Relaxed surfaces of RhScGa2O6 (Cm)

Miller indices refer to the conventional cell with roughly a = 12.6 Å, b = 3.1 Å, c = 5.9 Å, beta = 102.3°. A slab's termination, or an adsorbate's site, needn't be the most stable one. Unless it was free, the lattice is the bulk crystal's, which may come from another functional.

A (20-1) slab (6 Ga, 18 O, 3 Rh and 3 Sc atoms), relaxed in r2SCAN with the first 10 atoms held:
30
Lattice="3.1484 0 0 1.5742 7.5659 0 0 0 28.043" pbc="T T F"
Ga 1.574 0.61 12.22
O 3.148 1.434 12.745
O 1.574 3.964 12.924
O 3.148 6.506 12.96
Rh 3.148 3.068 13.967
Sc 1.574 5.795 14.043
O 1.574 2.355 15.038
O 3.148 4.794 15.13
O 1.574 7.434 15.319
Ga 1.574 0.691 15.823
O 3.148 5.102 7.567
Ga 1.574 4.328 8.06
O 1.574 7.433 8.162
O 1.574 2.547 8.284
Rh 3.148 6.544 9.04
Sc 3.148 1.579 9.175
O 1.574 5.381 9.798
O 1.574 0.618 10.367
O 3.148 3.217 10.581
Ga 1.574 4.001 11.065
Ga 3.148 4.756 16.996
O 1.574 5.63 17.377
O 1.574 0.673 17.681
O 3.148 3.447 18.298
Rh 1.574 7.235 18.656
Sc 1.574 2.158 19.237
O 3.148 6.395 19.614
O 3.148 1.224 19.954
Ga 3.148 4.62 19.956
O 1.574 3.905 20.542

A (010) slab (14 Ga, 42 O, 7 Rh and 7 Sc atoms), relaxed in r2SCAN:
70
Lattice="5.8963 0 0 -2.8965 12.2407 0 0 0 24.3451" pbc="T T F"
Sc 1.132 7.931 7.267
O 0.177 1.984 7.353
O 0.128 9.742 7.351
O 2.679 9.731 7.392
O 2.935 2.395 7.487
O 2.805 6.467 7.538
Rh 2.904 4.463 7.624
O 0.037 6.35 7.557
Ga 4.456 1.506 7.736
Ga -1.544 10.047 7.997
Sc 1.455 1.648 8.787
O 4.193 0.132 8.934
Ga 0.013 5.204 8.936
O -1.502 11.768 8.857
O 1.577 4.074 9.021
O 4.259 4.237 9.018
Rh 1.441 10.237 8.955
Ga 3.163 7.279 9.134
O 1.516 8.237 9.219
O -1.443 8.533 9.231
O 0.181 1.833 10.484
Ga 4.428 1.03 10.575
O 2.882 2.104 10.559
Rh 2.965 4.177 10.607
O 0.028 6.022 10.603
O 2.989 6.226 10.636
Sc -0.03 8.136 10.615
O 0.114 10.27 10.606
O 2.677 10.432 10.588
Ga -1.542 11.167 10.608
O 4.293 0.134 12.173
Sc 1.403 1.923 12.173
O 1.584 4.063 12.173
O 4.265 4.092 12.173
Ga -0.045 5.059 12.173
Ga 2.98 7.257 12.173
O -1.342 8.169 12.173
O 1.431 8.273 12.173
Rh 1.443 10.371 12.173
O -1.439 12.117 12.173
Rh 2.965 4.177 13.738
O 0.028 6.022 13.742
O 2.989 6.226 13.709
Sc -0.03 8.136 13.73
O 0.114 10.27 13.739
Ga -1.542 11.167 13.738
Ga 4.428 1.03 13.77
O 2.882 2.104 13.786
O 2.677 10.432 13.757
O 0.181 1.833 13.862
O 1.516 8.237 15.126
O -1.443 8.533 15.114
Ga 3.163 7.279 15.211
O 1.577 4.074 15.324
O 4.259 4.237 15.327
O 4.193 0.132 15.412
Ga 0.013 5.204 15.409
Rh 1.441 10.237 15.39
O -1.502 11.768 15.488
Sc 1.455 1.648 15.558
Ga -1.544 10.047 16.348
Ga 4.456 1.506 16.609
Rh 2.904 4.463 16.721
O 0.037 6.35 16.788
O 2.805 6.467 16.807
O 2.935 2.395 16.858
O 0.177 1.984 16.992
O 0.128 9.742 16.994
O 2.679 9.731 16.953
Sc 1.132 7.931 17.078

A (100) slab (6 Ga, 18 O, 3 Rh and 3 Sc atoms), relaxed in r2SCAN with the first 12 atoms held:
30
Lattice="3.1484 0 0 0 5.8963 0 0 0 31.2929" pbc="T T F"
O 0 0.005 11.602
O 1.574 1.364 13.629
O 1.574 4.604 13.57
Rh 0 0.079 13.682
Ga 1.574 2.978 14.514
O 0 3.053 15.475
O 0 0.051 15.722
Ga 1.574 0.11 16.698
O 1.574 1.691 17.613
Sc 0 2.985 17.552
O 1.574 4.453 17.723
O 0 3.156 19.691
O 0 0.248 7.514
O 0 2.843 7.538
Rh 1.574 1.545 7.657
Ga 0 4.5 8.372
O 1.574 4.506 9.367
O 1.574 1.505 9.629
Ga 0 1.563 10.607
Sc 1.574 4.434 11.422
O 0 3.137 11.511
O 0 5.808 19.723
Rh 1.574 4.528 19.81
Ga 0 1.521 20.603
O 1.574 1.587 21.556
O 1.574 4.528 21.852
Ga 0 4.536 22.861
Sc 1.574 1.591 23.572
O 0 0.244 23.774
O 0 2.935 23.78

A (40-1) slab (8 Ga, 24 O, 4 Rh and 4 Sc atoms), relaxed in r2SCAN with the first 18 atoms held:
40
Lattice="3.1484 0 0 1.5742 12.0193 0 0 0 26.2617" pbc="T T F"
O 1.574 8.931 11.026
Rh 3.148 0.385 11.054
O 3.148 3.941 11.495
Ga 3.148 5.767 11.478
Ga 3.148 9.486 11.815
O 3.148 11.325 11.754
Sc 1.574 2.858 12.206
O 1.574 6.315 12.287
O 3.148 1.508 12.807
O 3.148 8.567 13.455
O 1.574 3.857 14.028
Rh 1.574 7.33 14.057
Ga 3.148 0.693 14.48
O 1.574 10.885 14.497
Ga 3.148 4.411 14.817
O 3.148 6.25 14.757
Sc 3.148 9.802 15.209
O 1.574 1.24 15.289
O 1.574 6.401 7.536
O 3.148 2.169 7.944
Rh 3.148 5.335 8.276
O 3.148 9.005 8.415
Ga 1.574 2.525 8.726
Sc 1.574 7.751 8.96
Ga 3.148 10.651 9.016
O 1.574 4.359 9.098
O 1.574 11.496 9.216
O 3.148 6.605 9.822
O 1.574 1.571 10.458
O 1.574 8.512 15.797
O 3.148 3.606 16.486
Rh 1.574 2.42 17.102
O 3.148 10.883 17.101
Ga 1.574 11.671 17.438
Ga 1.574 7.817 17.651
O 3.148 1.363 17.849
O 1.574 5.981 17.805
Sc 3.148 4.738 18.248
O 3.148 8.426 18.292
O 1.574 3.532 18.764
